Relaxed surfaces of GeAl2O5 (C2/c)

Miller indices refer to the conventional cell with roughly a = 9.5 Å, b = 4.8 Å, c = 6.7 Å, beta = 111.1°. A slab's termination, or an adsorbate's site, needn't be the most stable one. Unless it was free, the lattice is the bulk crystal's, which may come from another functional.

A (10-1) slab (24 Al, 12 Ge and 60 O atoms), relaxed in r2SCAN:
96
Lattice="9.6613 0 0 4.8306 9.4037 0 0 0 23.4443" pbc="T T F"
O 3.501 3.28 6.909
O 8.68 7.93 6.96
O 10.387 2.254 7.645
O 6.43 6.703 7.728
O 11.385 6.986 7.707
O 5.68 2.005 7.756
Al 7.281 8.421 7.924
Al 4.821 3.78 7.98
Ge 2.478 2.555 8.106
O 3.007 0.786 8.184
O 7.995 0.772 8.247
O 9.016 5.422 8.163
Ge 9.647 7.252 8.238
Al 9.808 3.868 8.326
O 4.139 5.536 8.266
Al 11.962 8.621 8.381
O 6.57 4.137 8.533
O 5.523 8.837 8.452
O 11.44 4.222 8.735
Ge 4.999 7.066 8.739
Ge 7.09 2.364 8.77
O 10.327 8.93 8.84
Al 4.606 1.047 8.997
Al 9.688 1.035 8.995
Al 7.396 5.696 8.978
Al 12.16 5.806 9.037
O 4.055 2.856 9.414
O 8.756 2.894 9.394
O 8.045 7.518 9.406
O 13.007 7.637 9.451
O 1.345 1.819 10.13
O 10.701 6.545 10.131
O 6.307 1.849 10.294
O 5.813 6.52 10.251
O 4.037 0.758 10.809
O 8.858 0.759 10.827
O 8.022 5.418 10.797
O 3.231 5.498 10.846
Al 4.767 2.623 11.19
Al 9.616 2.571 11.226
Al 7.308 7.318 11.159
Al 12.131 7.297 11.273
O 10.385 4.189 11.407
O 6.48 8.897 11.412
O 5.56 4.211 11.504
O 11.376 8.899 11.512
Ge 2.38 1.193 11.58
Ge 9.679 5.893 11.594
Ge 7.282 1.165 11.865
O 3.116 2.861 11.932
Ge 4.813 5.868 11.85
O 8.932 7.55 11.941
O 8.012 2.864 12.032
O 4.107 7.572 12.037
Al 2.361 4.463 12.171
Al 4.876 9.19 12.218
Al 7.184 4.443 12.285
Al 9.725 9.138 12.254
O 5.624 1.599 12.635
O 10.465 1.598 12.617
O 6.47 6.343 12.647
O 11.261 6.263 12.598
O 3.354 0.508 13.15
O 8.679 5.241 13.193
O 8.317 0.538 13.314
O 3.791 5.216 13.313
O 11.146 4.123 13.993
O 6.447 4.242 14.038
O 5.736 8.867 14.05
O 10.437 8.905 14.031
Al 5.055 1.31 14.448
Al 9.634 1.322 14.449
Al 11.993 5.955 14.407
Al 7.095 6.065 14.467
O 4.165 2.831 14.604
Ge 9.493 4.695 14.705
O 12.713 7.538 14.709
Ge 7.402 9.397 14.674
O 7.922 7.624 14.912
O 8.969 2.924 14.992
Al 2.53 3.14 15.063
Al 4.684 7.893 15.119
O 1.666 1.585 15.198
Ge 4.844 4.509 15.206
O 10.353 6.225 15.178
O 6.655 1.571 15.26
O 5.476 6.339 15.282
Ge 12.014 9.206 15.338
Al 7.211 3.34 15.52
Al 9.671 7.981 15.464
O 3.982 0.352 15.688
O 3.107 4.775 15.737
O 8.061 5.057 15.716
O 8.936 0.103 15.799
O 5.812 3.831 16.484
O 10.991 8.481 16.535

A (10-1) slab with H2O added as an adsorbate (24 Al, 12 Ge, 2 H and 61 O atoms), relaxed in r2SCAN with the first 62 atoms held:
99
Lattice="9.6613 0 0 4.8306 9.4037 0 0 0 23.4443" pbc="T T F"
O 3.501 3.28 5.659
O 8.68 7.93 5.71
O 10.387 2.254 6.395
O 5.68 2.005 6.506
O 6.43 6.703 6.478
O 11.385 6.986 6.457
Al 4.821 3.78 6.73
Al 7.281 8.421 6.674
O 3.007 0.786 6.934
Ge 2.478 2.555 6.856
O 9.016 5.422 6.913
O 7.995 0.772 6.997
O 4.139 5.536 7.016
Ge 9.647 7.252 6.988
Al 9.808 3.868 7.076
Al 11.962 8.621 7.131
O 5.523 8.837 7.202
O 6.57 4.137 7.283
Ge 7.09 2.364 7.52
O 11.44 4.222 7.485
Ge 4.999 7.066 7.489
O 10.327 8.93 7.59
Al 4.606 1.047 7.747
Al 9.688 1.035 7.745
Al 7.396 5.696 7.728
Al 12.16 5.806 7.787
O 8.756 2.894 8.144
O 4.055 2.856 8.164
O 8.045 7.518 8.156
O 13.007 7.637 8.201
O 1.345 1.819 8.88
O 10.701 6.545 8.881
O 6.307 1.849 9.044
O 5.813 6.52 9.001
O 8.022 5.418 9.547
O 4.037 0.758 9.559
O 8.858 0.759 9.577
O 3.231 5.498 9.596
Al 4.767 2.623 9.94
Al 7.308 7.318 9.909
Al 9.616 2.571 9.976
Al 12.131 7.297 10.023
O 10.385 4.189 10.157
O 6.48 8.897 10.162
Ge 2.38 1.193 10.33
O 5.56 4.211 10.254
Ge 9.679 5.893 10.344
O 11.376 8.899 10.262
Ge 7.282 1.165 10.615
Ge 4.813 5.868 10.6
O 3.116 2.861 10.682
O 8.932 7.55 10.691
O 8.012 2.864 10.782
O 4.107 7.572 10.787
Al 2.361 4.463 10.921
Al 7.184 4.443 11.035
Al 9.725 9.138 11.004
Al 4.876 9.19 10.968
O 11.261 6.263 11.348
O 5.624 1.599 11.385
O 10.465 1.598 11.367
O 6.47 6.343 11.397
O 3.354 0.512 11.906
O 8.675 5.241 11.953
O 8.299 0.546 12.06
O 3.805 5.224 12.066
O 6.431 4.248 12.77
O 5.708 8.857 12.767
O 10.399 8.925 12.79
O 11.146 4.114 12.874
Al 9.609 1.34 13.192
Al 5.003 1.352 13.16
Al 11.948 5.956 13.196
Al 7.098 6.091 13.211
O 4.097 2.872 13.281
Ge 2.525 0.017 13.412
O 12.666 7.558 13.438
Ge 9.478 4.68 13.476
O 7.903 7.659 13.674
O 8.91 2.919 13.75
Ge 4.797 4.56 13.807
Al 4.644 7.901 13.834
O 1.618 1.558 13.939
O 10.3 6.25 13.94
O 6.595 1.588 14.012
O 5.472 6.365 13.988
Al 2.552 3.136 14.099
Ge 11.977 9.225 14.074
Al 9.649 7.991 14.215
Al 7.149 3.353 14.264
O 8.902 0.109 14.532
O 3.939 0.401 14.456
O 3.136 4.899 14.487
O 8.022 5.058 14.471
O 5.69 3.84 15.173
O 10.957 8.513 15.29
H 3.475 1.672 15.688
O 3.214 2.614 15.831
H 4.079 3.087 15.935

A (10-1) slab (24 Al, 12 Ge and 60 O atoms), relaxed in HSE06+D4 with the first 62 atoms held:
96
Lattice="9.6613 0 0 4.8306 9.4037 0 0 0 23.4443" pbc="T T F"
O 3.501 3.28 5.659
O 8.68 7.93 5.71
O 10.387 2.254 6.395
O 5.68 2.005 6.506
O 6.43 6.703 6.478
O 11.385 6.986 6.457
Al 4.821 3.78 6.73
Al 7.281 8.421 6.674
O 3.007 0.786 6.934
Ge 2.478 2.555 6.856
O 9.016 5.422 6.913
O 7.995 0.772 6.997
O 4.139 5.536 7.016
Ge 9.647 7.252 6.988
Al 9.808 3.868 7.076
Al 11.962 8.621 7.131
O 5.523 8.837 7.202
O 6.57 4.137 7.283
Ge 7.09 2.364 7.52
O 11.44 4.222 7.485
Ge 4.999 7.066 7.489
O 10.327 8.93 7.59
Al 4.606 1.047 7.747
Al 9.688 1.035 7.745
Al 7.396 5.696 7.728
Al 12.16 5.806 7.787
O 8.756 2.894 8.144
O 4.055 2.856 8.164
O 8.045 7.518 8.156
O 13.007 7.637 8.201
O 1.345 1.819 8.88
O 10.701 6.545 8.881
O 6.307 1.849 9.044
O 5.813 6.52 9.001
O 8.022 5.418 9.547
O 4.037 0.758 9.559
O 8.858 0.759 9.577
O 3.231 5.498 9.596
Al 4.767 2.623 9.94
Al 7.308 7.318 9.909
Al 9.616 2.571 9.976
Al 12.131 7.297 10.023
O 10.385 4.189 10.157
O 6.48 8.897 10.162
Ge 2.38 1.193 10.33
O 5.56 4.211 10.254
Ge 9.679 5.893 10.344
O 11.376 8.899 10.262
Ge 7.282 1.165 10.615
Ge 4.813 5.868 10.6
O 3.116 2.861 10.682
O 8.932 7.55 10.691
O 8.012 2.864 10.782
O 4.107 7.572 10.787
Al 2.361 4.463 10.921
Al 7.184 4.443 11.035
Al 9.725 9.138 11.004
Al 4.876 9.19 10.968
O 11.261 6.263 11.348
O 5.624 1.599 11.385
O 10.465 1.598 11.367
O 6.47 6.343 11.397
O 3.351 0.509 11.881
O 8.681 5.242 11.922
O 8.314 0.537 12.053
O 3.796 5.214 12.054
O 11.141 4.124 12.722
O 6.443 4.245 12.762
O 5.741 8.866 12.777
O 10.438 8.908 12.757
Al 11.987 5.956 13.14
Al 5.054 1.315 13.181
Al 9.636 1.33 13.176
Al 7.091 6.072 13.199
O 4.164 2.833 13.32
Ge 9.489 4.696 13.426
O 12.706 7.54 13.425
Ge 7.401 9.398 13.395
O 7.92 7.631 13.637
O 8.969 2.932 13.713
Al 2.531 3.138 13.773
Al 4.676 7.891 13.822
O 1.67 1.583 13.918
Ge 4.838 4.512 13.907
O 10.346 6.221 13.902
O 6.659 1.571 13.973
O 5.466 6.339 13.994
Ge 12.015 9.209 14.04
Al 7.205 3.343 14.229
Al 9.671 7.983 14.178
O 3.98 0.354 14.403
O 3.105 4.768 14.449
O 8.058 5.058 14.429
O 8.933 0.098 14.506
O 5.806 3.834 15.182
O 10.993 8.486 15.237

A (10-1) slab with H2O added as an adsorbate (24 Al, 12 Ge, 2 H and 61 O atoms), relaxed in HSE06+D4 with the first 62 atoms held:
99
Lattice="9.6613 0 0 4.8306 9.4037 0 0 0 23.4443" pbc="T T F"
O 3.501 3.28 5.659
O 8.68 7.93 5.71
O 10.387 2.254 6.395
O 5.68 2.005 6.506
O 6.43 6.703 6.478
O 11.385 6.986 6.457
Al 4.821 3.78 6.73
Al 7.281 8.421 6.674
O 3.007 0.786 6.934
Ge 2.478 2.555 6.856
O 9.016 5.422 6.913
O 7.995 0.772 6.997
O 4.139 5.536 7.016
Ge 9.647 7.252 6.988
Al 9.808 3.868 7.076
Al 11.962 8.621 7.131
O 5.523 8.837 7.202
O 6.57 4.137 7.283
Ge 7.09 2.364 7.52
O 11.44 4.222 7.485
Ge 4.999 7.066 7.489
O 10.327 8.93 7.59
Al 4.606 1.047 7.747
Al 9.688 1.035 7.745
Al 7.396 5.696 7.728
Al 12.16 5.806 7.787
O 8.756 2.894 8.144
O 4.055 2.856 8.164
O 8.045 7.518 8.156
O 13.007 7.637 8.201
O 1.345 1.819 8.88
O 10.701 6.545 8.881
O 6.307 1.849 9.044
O 5.813 6.52 9.001
O 8.022 5.418 9.547
O 4.037 0.758 9.559
O 8.858 0.759 9.577
O 3.231 5.498 9.596
Al 4.767 2.623 9.94
Al 7.308 7.318 9.909
Al 9.616 2.571 9.976
Al 12.131 7.297 10.023
O 10.385 4.189 10.157
O 6.48 8.897 10.162
Ge 2.38 1.193 10.33
O 5.56 4.211 10.254
Ge 9.679 5.893 10.344
O 11.376 8.899 10.262
Ge 7.282 1.165 10.615
Ge 4.813 5.868 10.6
O 3.116 2.861 10.682
O 8.932 7.55 10.691
O 8.012 2.864 10.782
O 4.107 7.572 10.787
Al 2.361 4.463 10.921
Al 7.184 4.443 11.035
Al 9.725 9.138 11.004
Al 4.876 9.19 10.968
O 11.261 6.263 11.348
O 5.624 1.599 11.385
O 10.465 1.598 11.367
O 6.47 6.343 11.397
O 3.352 0.513 11.887
O 8.678 5.241 11.931
O 8.298 0.545 12.049
O 3.81 5.224 12.053
O 6.427 4.25 12.746
O 5.713 8.855 12.747
O 10.4 8.928 12.768
O 11.141 4.116 12.852
Al 5 1.357 13.142
Al 9.61 1.347 13.168
O 4.097 2.877 13.247
Al 11.941 5.959 13.177
Al 7.093 6.099 13.195
Ge 2.525 0.018 13.385
Ge 9.474 4.681 13.445
O 12.658 7.56 13.406
O 8.909 2.927 13.719
O 7.901 7.666 13.651
Ge 4.792 4.562 13.766
Al 4.636 7.899 13.791
O 1.621 1.556 13.909
O 10.293 6.246 13.912
O 6.598 1.587 13.976
O 5.463 6.366 13.954
Ge 11.977 9.228 14.03
Al 2.553 3.135 14.057
Al 7.145 3.354 14.223
Al 9.649 7.991 14.179
O 3.936 0.407 14.422
O 3.135 4.895 14.45
O 8.02 5.058 14.434
O 8.897 0.103 14.491
O 5.686 3.838 15.126
O 10.956 8.517 15.243
H 3.48 1.671 15.636
O 3.223 2.61 15.783
H 4.087 3.081 15.884
